Relaxed structures from a DFT study of interstitial H near the interface of Al2O3 on Al0.25Ga0.75N(0001)

They can include metastable forms and reference structures, such as a clean host or a free molecule. Learned potentials proposed many of the starting structures, and made any amorphous part.

A periodic cell (Al142Ga112H9N150O158, charge +1), relaxed in HSE06:
571
Lattice="11.037 11.47 0 -11.92 11.47 0 -0.3357 -0.4538 23.5157" pbc="T T T"
N -8.431 12.355 0.029
N 3.047 12.357 0.017
N 5.131 14.648 0.045
N -6.336 14.651 0.03
N 2.528 3.996 0.132
N -0.538 4.8 0.096
N -3.641 5.494 0.07
N 0.801 10.095 0.064
N 8.274 13.867 0.147
N 2.086 15.469 0.119
N -0.972 16.265 0.116
N -4.078 16.967 0.069
N 0.355 21.553 0.052
N 0.359 1.683 0.223
N 4.712 6.297 0.193
N -4.558 8.591 0.186
N 6.918 8.596 0.186
N -7.529 9.322 0.244
N -0.086 13.154 0.203
N -3.195 13.869 0.152
N 4.268 17.758 0.204
N 1.734 7.091 0.27
N -1.44 7.846 0.326
N 3.945 9.332 0.253
N -2.362 10.921 0.326
N 9.107 10.921 0.321
N -5.378 11.628 0.306
N 6.09 11.634 0.321
N 1.292 18.549 0.281
N -1.884 19.314 0.326
Ga -1.019 3.019 0.725
Ga -8.916 10.602 0.731
Al -6.728 12.928 0.698
Al 4.728 12.929 0.727
Ga -9.732 13.649 0.72
Ga 1.74 13.65 0.723
Ga -1.443 14.477 0.75
Ga -4.565 15.19 0.68
Ga 6.898 15.189 0.683
Ga -7.583 15.943 0.738
Ga 1.206 5.272 0.769
Ga -1.915 6.005 0.8
Ga -4.944 6.763 0.778
Al 3.486 7.578 0.839
Ga 0.352 8.36 0.849
Ga 2.564 10.627 0.757
Ga -0.523 11.343 0.806
Ga 3.875 15.932 0.765
Ga 0.778 16.721 0.803
Ga -2.35 17.469 0.806
Ga -5.381 18.238 0.774
Al 3.044 19.038 0.842
Ga -0.09 19.814 0.848
Ga -0.972 22.792 0.783
Ga -2.814 9.095 0.896
Ga 8.662 9.092 0.895
Al -5.813 9.832 0.854
Al 5.661 9.838 0.86
Al -3.633 12.188 0.876
Al 7.836 12.189 0.877
N -6.723 12.864 2.641
N -0.988 2.986 2.684
N 4.339 4.504 2.699
N 1.218 5.328 2.728
N -4.961 6.799 2.735
N 6.524 6.803 2.732
N 3.395 7.561 2.73
N -5.822 9.89 2.744
N 5.656 9.892 2.748
N -8.932 10.64 2.691
N 2.548 10.67 2.721
N -0.532 11.374 2.75
N 10.935 11.35 2.731
N 4.725 12.864 2.674
N 1.708 13.64 2.701
N -1.407 14.441 2.705
N -4.521 15.197 2.684
N 6.946 15.198 2.687
N 3.868 15.959 2.727
N 2.953 19.023 2.731
N -1.873 6.016 2.76
N 0.386 8.315 2.792
N -2.758 9.091 2.814
N 8.72 9.088 2.814
N -3.674 12.152 2.756
N 7.797 12.153 2.76
N -9.766 13.641 2.777
N 0.793 16.771 2.758
N -2.311 17.484 2.763
N -0.053 19.775 2.792
Al -8.418 12.342 3.244
Ga 0.28 1.677 3.27
Ga 2.567 4.067 3.252
Ga 4.76 6.299 3.346
Ga -7.608 9.348 3.34
Ga 3.864 9.371 3.344
Al -5.403 11.647 3.33
Al 6.054 11.654 3.336
Al 2.997 12.402 3.335
Ga -3.183 13.946 3.349
Ga -6.274 14.665 3.306
Ga 5.188 14.663 3.318
Ga 2.103 15.445 3.343
Ga 4.308 17.748 3.35
Ga -0.54 4.755 3.372
Ga -3.654 5.504 3.354
Al 1.675 7.063 3.368
Ga -1.415 7.809 3.378
Ga -4.527 8.576 3.401
Ga 6.949 8.581 3.403
Ga 0.806 10.122 3.396
Ga -2.313 10.889 3.39
Ga 9.148 10.881 3.392
Ga -0.079 13.17 3.352
Ga 8.272 13.949 3.352
Ga -0.974 16.217 3.378
Ga -4.089 16.975 3.353
Al 1.237 18.51 3.372
Ga -1.856 19.274 3.38
Ga 0.363 21.577 3.389
N 2.558 4.017 5.238
N -5.396 11.647 5.234
N 6.08 11.649 5.239
N -8.464 12.322 5.179
Ga -9.782 13.658 5.24
N 0.305 1.718 5.273
N -2.689 2.475 5.314
N -0.548 4.701 5.336
N -3.667 5.542 5.31
N -6.685 6.312 5.309
N 4.794 6.314 5.307
N 1.663 7.032 5.27
N -1.445 7.835 5.332
N -7.64 9.383 5.294
N 3.838 9.386 5.297
N -10.653 10.133 5.339
N 0.824 10.127 5.342
N -2.306 10.837 5.344
N 9.179 10.844 5.348
N 2.961 12.367 5.254
N -0.131 13.192 5.312
N -3.14 13.946 5.311
N -6.28 14.682 5.269
N 5.203 14.683 5.278
N 2.1 15.446 5.297
N -0.995 16.177 5.34
N -4.112 17.014 5.309
N 1.221 18.507 5.272
N -1.886 19.31 5.332
N -4.491 8.561 5.354
N 6.988 8.564 5.355
Ga -4.066 3.733 5.916
Ga 4.333 4.511 5.89
Ga -1.877 6.027 5.921
Al -4.95 6.804 5.908
Al 6.532 6.808 5.908
Ga -8.05 7.575 5.913
Ga 3.427 7.584 5.913
Ga 0.344 8.33 5.934
Al -2.745 9.085 5.929
Al 8.734 9.085 5.93
Ga -5.845 9.865 5.909
Ga 5.63 9.87 5.912
Al -8.927 10.616 5.918
Al 2.549 10.633 5.922
Ga -3.629 12.149 5.922
Ga 7.841 12.15 5.926
Ga -6.724 12.901 5.897
Ga 4.732 12.899 5.899
Ga 1.653 13.662 5.943
Al -1.417 14.428 5.944
Ga -4.502 15.204 5.913
Ga 3.876 15.974 5.889
Ga 0.779 16.722 5.948
Ga -2.316 17.495 5.92
Ga -0.096 19.794 5.935
Ga -0.086 -0.087 5.973
Al -0.974 2.962 5.953
Ga 1.214 5.259 5.95
Ga -0.531 11.39 5.961
H 1.781 2.215 7.186
N 4.258 4.493 7.83
N -4.946 6.809 7.796
N 6.531 6.806 7.795
N -2.728 9.099 7.825
N 8.75 9.097 7.826
N -8.917 10.616 7.819
N 2.565 10.608 7.823
N -6.777 12.918 7.846
N 3.826 15.968 7.83
N -0.061 -0.041 7.933
N -0.977 2.896 7.868
N -4.043 3.702 7.869
N 1.252 5.224 7.925
N -1.858 6.008 7.863
N -8.049 7.625 7.866
N 3.43 7.622 7.866
N 0.345 8.317 7.883
N -5.898 9.88 7.857
N 5.583 9.877 7.86
N -0.502 11.421 7.919
N -3.641 12.177 7.881
N 7.84 12.176 7.886
N 4.716 12.917 7.851
N 1.614 13.699 7.921
N -1.425 14.376 7.856
N -4.491 15.169 7.867
N 0.807 16.698 7.924
N -2.305 17.482 7.862
N -0.095 19.791 7.885
N 2.015 2.236 8.17
Ga -6.722 6.299 8.414
Ga 4.759 6.305 8.417
Ga -4.519 8.62 8.438
Ga 6.957 8.618 8.438
Ga -6.296 14.707 8.445
Ga 5.181 14.707 8.438
Al -2.742 2.451 8.464
Al 2.58 4.026 8.543
Ga -0.575 4.718 8.518
Ga -3.64 5.525 8.468
Ga 1.676 7.063 8.509
Ga -1.423 7.794 8.506
Al -7.623 9.376 8.467
Al 3.854 9.381 8.467
Ga -10.675 10.093 8.549
Ga 0.807 10.098 8.535
Ga -2.285 10.886 8.499
Ga 9.181 10.878 8.505
Ga -5.42 11.662 8.502
Ga 6.054 11.663 8.502
Ga 2.951 12.393 8.508
Al -0.113 13.161 8.541
Al -3.174 13.92 8.458
Al 2.128 15.441 8.478
Ga -1.014 16.189 8.504
Ga -4.08 16.993 8.468
Ga 1.236 18.523 8.507
Ga -1.864 19.262 8.506
Ga -8.503 12.361 8.551
Al 0.243 1.665 8.665
N -2.705 2.474 10.347
N -6.711 6.281 10.333
N 4.768 6.278 10.335
N -3.146 13.942 10.341
N 2.653 3.993 10.431
N -3.669 5.54 10.417
N -4.544 8.703 10.371
N 6.935 8.699 10.371
N -7.63 9.419 10.363
N 3.852 9.414 10.364
N -2.266 10.885 10.446
N -6.321 14.742 10.379
N 5.159 14.742 10.374
N 2.209 15.452 10.388
N -4.111 17.007 10.416
N -0.605 4.697 10.486
N 1.691 7.032 10.481
N -1.419 7.761 10.452
N -10.633 10.047 10.511
N 0.848 10.046 10.5
N 9.21 10.881 10.451
N -5.465 11.681 10.461
N 6.017 11.677 10.464
N -8.556 12.364 10.504
N 2.924 12.363 10.478
N -0.14 13.154 10.493
N -1.046 16.17 10.475
N 1.251 18.5 10.48
N -1.86 19.23 10.453
N 0.277 1.675 10.57
Ga -4.08 3.72 10.92
Ga 1.226 5.212 10.915
Ga -4.515 15.187 10.921
Ga 0.791 16.67 10.891
Al 4.39 4.568 11.008
Ga -4.977 6.871 10.96
Ga 6.504 6.868 10.962
Ga -7.984 7.598 10.971
Ga 3.495 7.6 10.975
Ga -2.734 9.11 11.002
Ga 8.742 9.103 11.004
Al -5.888 9.911 10.988
Al 5.591 9.909 10.989
Ga -6.794 12.987 11.045
Ga 4.679 12.986 11.027
Al -1.464 14.404 11.042
Al 3.939 16.033 10.986
Ga 2.077 2.234 11.104
Al -1.042 2.943 11.083
Ga 0.337 8.261 11.148
Al -8.93 10.597 11.127
Al 2.551 10.603 11.109
Ga -3.639 12.16 11.056
Ga 7.835 12.159 11.061
Ga 1.642 13.702 11.066
Ga -1.946 6.016 11.178
Ga -11.994 11.271 11.219
Ga -0.502 11.289 11.183
Ga -2.383 17.48 11.174
Ga -0.104 19.721 11.151
H -3.612 12.183 12.596
H 7.881 12.187 12.6
O 1.149 4.998 12.736
O -4.871 7.355 12.722
O 6.604 7.353 12.724
O -6.151 9.912 12.727
O 5.33 9.907 12.728
O 0.714 16.461 12.72
O -7.596 7.484 12.771
O 3.88 7.478 12.775
O -2.403 8.958 12.822
O 4.296 13.493 12.844
O -4.586 14.833 12.752
O 6.89 14.841 12.75
O -7.173 16.237 12.765
O 4.293 16.232 12.752
O -2.846 20.427 12.824
O -1.088 2.994 12.896
O -8.891 10.783 12.919
O 2.59 10.786 12.904
O -7.186 13.499 12.855
O -1.515 14.448 12.867
O 1.873 2.44 13.012
O -2.473 6.112 13.012
O 0.237 7.876 13.05
O -0.239 10.728 12.988
O 1.436 13.899 12.988
O -2.916 17.583 13.007
O -0.203 19.34 13.049
O -0.684 22.187 13.009
Al -3.314 7.649 13.561
Al -6.226 14.855 13.639
Al 5.248 14.853 13.629
Al -3.759 19.117 13.56
Al 0.499 3.578 13.69
Al -6.149 8.297 13.695
Al 5.327 8.296 13.696
Al 0.07 15.032 13.667
Al -2.741 2.854 13.772
Al 3.996 6.043 13.807
Al 0.835 6.38 13.801
Al -7.313 10.736 13.841
Al 4.162 10.736 13.835
Al -3.163 14.319 13.752
Al 3.557 17.515 13.796
Al 0.398 17.839 13.788
Al -0.899 9.197 13.947
Al -8.596 13.634 14.002
Al 2.885 13.628 13.983
Al -1.344 20.652 13.96
Al -10.336 11.145 14.206
Al 1.141 11.152 14.189
O -0.365 5.354 14.608
O -3.223 12.748 14.621
O 8.255 12.744 14.627
O -0.806 16.823 14.597
O 1.974 17.639 14.648
O 2.412 6.172 14.658
Al -2.147 5.707 14.804
O -4.505 8.564 14.754
O 6.973 8.562 14.755
O -6.368 11.872 14.818
O 5.109 11.87 14.815
O 3.719 14.99 14.847
Al -2.585 17.175 14.796
O -6.367 6.783 14.91
O 5.111 6.784 14.916
O -7.227 9.306 14.87
O 4.247 9.306 14.867
O -7.764 15 14.856
O -1.882 7.6 14.992
O -8.811 12.152 15
O 2.666 12.15 14.988
O -2.318 19.072 14.988
O 0.449 0.794 15.08
O -2.451 3.958 15.068
O 0.748 9.646 15.123
O -1.994 10.195 15.114
O 9.483 10.193 15.123
O 0.005 12.268 15.067
O -5.22 14.381 15.089
O 6.269 14.379 15.078
O -2.893 15.426 15.051
O 0.31 21.108 15.131
Al -1.747 11.917 15.261
Al 9.732 11.915 15.268
O 0.843 3.353 15.417
Al 6.61 12.549 15.436
Al -4.866 12.553 15.438
O 0.405 14.822 15.4
O -3.954 5.852 15.539
O -4.393 17.323 15.532
Al -3.463 9.542 15.84
Al 8.012 9.542 15.842
Al -4.963 7.241 16.008
Al 6.516 7.24 16.009
Al -3.975 4.139 16.191
Al -4.413 15.61 16.185
Al -0.121 4.742 16.341
Al -0.557 16.211 16.328
Al 2.359 6.347 16.429
O -4.198 11.011 16.406
O 7.275 11.008 16.41
Al -7.395 12.22 16.359
Al 4.079 12.22 16.353
Al 1.921 17.815 16.419
Al 0.551 1.93 16.568
Al -7.444 9.026 16.558
Al 4.032 9.027 16.556
Al 0.112 13.401 16.558
Al -7.562 15.327 16.598
Al 3.913 15.323 16.59
O -8.957 8.095 16.736
O 2.515 8.099 16.733
O -1.166 1.288 16.787
O -1.73 5.69 16.827
Al 0.989 9.108 16.774
O -1.605 12.757 16.78
O -2.169 17.162 16.819
Al 0.551 20.569 16.779
O 0.744 6.139 16.879
Al -1.834 7.471 16.915
O 0.305 17.612 16.864
Al -2.272 18.941 16.91
O -3.489 8.176 16.982
O -5.761 12.801 17.038
O 5.715 12.804 17.032
O -3.929 19.642 16.98
O -8.099 13.73 17.139
O 3.377 13.729 17.133
O -6.165 7.943 17.224
O 5.311 7.944 17.224
O -5.985 15.887 17.237
O 5.491 15.879 17.232
O 3.272 5.111 17.299
O -0.672 8.774 17.305
O -7.521 10.657 17.302
O 3.954 10.658 17.297
O 2.83 16.578 17.289
O -1.111 20.242 17.306
O -0.208 3.414 17.567
O -0.644 14.884 17.554
O -2.987 3.705 17.678
O -3.425 15.175 17.668
Al -4.749 11.753 17.93
Al 6.723 11.756 17.93
Al -1.869 2.386 17.96
O -10.409 12.802 18.013
O 1.07 12.801 18.002
Al -2.305 13.857 17.953
O -9.911 9.802 18.364
O 1.563 9.805 18.362
Al -2.4 5.245 18.567
O -3.429 12.574 18.648
Al -2.838 16.714 18.559
O 8.045 12.573 18.651
Al -8.663 13.7 18.812
Al 2.816 13.702 18.809
O -1.753 7.105 18.867
Al -6.411 7.582 18.946
Al 5.062 7.585 18.946
O -2.193 18.584 18.865
Al -1.195 9.217 18.976
Al -1.644 20.675 18.978
O -5.573 10.704 19.089
O 5.899 10.705 19.086
Al -10.401 11.38 19.104
Al 1.081 11.387 19.102
Al -6.031 16.018 19.057
Al 5.444 16.013 19.052
O 2.104 3.59 19.226
Al 2.923 5.22 19.247
O -2.792 10.019 19.222
O 8.681 10.017 19.222
Al -7.392 10.568 19.212
Al 4.08 10.57 19.211
O -0.632 10.929 19.184
O 1.662 15.062 19.218
Al 2.483 16.689 19.244
O -1.076 22.39 19.186
Al 0.276 3.354 19.343
O 4.645 5.922 19.315
O -7.735 8.73 19.271
O 3.737 8.732 19.264
Al -0.166 14.834 19.337
O 4.205 17.389 19.303
O 1.682 6.562 19.363
O 1.24 18.032 19.357
O -0.927 2.058 19.488
O -0.842 4.834 19.523
Al 1.941 8.368 19.526
O -8.523 11.992 19.476
O 2.952 11.995 19.471
O -1.367 13.536 19.483
O -7.138 14.665 19.533
O 4.338 14.664 19.529
O -1.278 16.313 19.501
Al 1.503 19.833 19.524
O -3.958 5.121 19.578
Al -2.074 11.865 19.566
Al 9.401 11.858 19.565
O -4.392 16.59 19.576
Al -0.185 6.575 19.695
Al -4.369 9.602 19.727
Al 7.102 9.603 19.723
Al -0.627 18.042 19.695
O -4.987 8.014 19.811
O 6.489 8.012 19.808
O 0.116 8.43 19.955
O -0.325 19.899 19.96
O -10.34 11.121 21.022
O 1.139 11.124 21.02
O 0.542 3.516 21.227
O 3.038 5.035 21.181
O -7.498 10.529 21.195
O 3.978 10.531 21.19
O -5.209 13.47 21.221
O 6.257 13.463 21.223
O 0.1 14.997 21.22
O 2.597 16.508 21.175
O -9.433 8.584 21.343
O 2.042 8.587 21.347
O -2.635 11.997 21.292
O 8.839 11.995 21.291
O -8.519 13.667 21.435
O 2.958 13.671 21.43
Al -6.697 14.325 21.406
Al 4.772 14.322 21.412
O -6.131 16.149 21.419
O 5.343 16.143 21.425
O -2.56 3.761 21.473
Al -3.9 5.041 21.513
O -0.665 6.293 21.459
O -4.246 9.67 21.498
O 7.22 9.675 21.495
Al -8.74 11.841 21.537
Al 2.736 11.844 21.547
O -2.992 15.236 21.479
Al -4.334 16.514 21.51
O -1.112 17.757 21.459
O -3.465 6.837 21.609
O -6.657 7.55 21.598
O 4.815 7.562 21.597
O -1.458 9.195 21.626
Al 0.471 9.519 21.628
O -3.912 18.312 21.609
O -1.909 20.662 21.622
Al 0.026 20.979 21.616
Al 2.235 3.55 21.747
Al -0.901 4.467 21.682
Al 1.793 15.024 21.748
Al -1.334 15.934 21.71
Al 4.465 5.816 21.837
Al -4.857 7.987 21.754
Al 6.615 7.992 21.753
Al -3.593 13.507 21.77
Al 7.874 13.503 21.764
Al -7.809 8.914 21.891
Al 3.664 8.925 21.9
Al 4.021 17.277 21.851
Al -1.856 7.459 22.014
Al -2.734 10.393 22.022
Al 8.733 10.39 22.015
Al -2.302 18.926 22.014
H 0.034 1.214 22.718
H -0.427 12.679 22.699
H 1.371 6.678 22.767
H -5.673 11.142 22.798
H 5.782 11.161 22.812
H 0.925 18.118 22.778
